Monoclinic PtAgF4 from first principles

PtAgF4 was modelled from PdAgF4 (C2/m; itself a constructed crystal) by replacing Pd by Pt.

The geometry is from PBEsol (our DFT code, 420 eV cutoff) under symmetry constraints.

Computing times, on virtual CPUs of a shared AMD EPYC server
Method | k-points | One run
PBEsol (our DFT code) | 7×7×11 | 38 s on 1 CPU
One run is the wall time to compute the 6-atom cell from scratch, at fixed geometry with those k-points, plus any analysis of its bands, orbitals and charges, which differs between methods.

The cell's proportions changed by 23% as it relaxed. Relaxed with PBEsol (VASP) in place of PBEsol (our DFT code), this cell has proportions that differ by 4%, so its geometry is uncertain. The density of states is a broadened average over interpolated bands, and can be 20% or more from the value at the Fermi level itself.

data_PtAgF4
_symmetry_space_group_name_H-M 'C2/m'
_symmetry_Int_Tables_number 12
_cell_length_a 7.162
_cell_length_b 6.652
_cell_length_c 3.846
_cell_angle_alpha 90
_cell_angle_beta 97.99
_cell_angle_gamma 90
loop_
_atom_site_label
_atom_site_fract_x
_atom_site_fract_y
_atom_site_fract_z
F1 0 0.2059 0.5
F2 0.3258 0 0.0666
Pt1 0 0.5 0.5
Ag1 0 0 0

Property | PBEsol
Formation energy (eV/atom) | −1.041
Volume per atom (Å³) | 15.12
Density of states at E_F (states/eV per atom) | 0.84
Highest phonon at Γ (cm⁻¹) | 545

It has no band gap in PBEsol, and the states at the Fermi level are mainly Pt d, F p and Ag d. In VASP, PBEsol gives a density of states at E_F of 0.66 states/eV per atom. Local-orbital PBEsol in the program CP2K has no result, as its relaxation didn't settle in 14 steps. SCAN+rVV10 in the program VASP has no result, as it relaxes the crystal to another structure.

At 0 K, PBEsol finds a vibration that is very soft or unstable.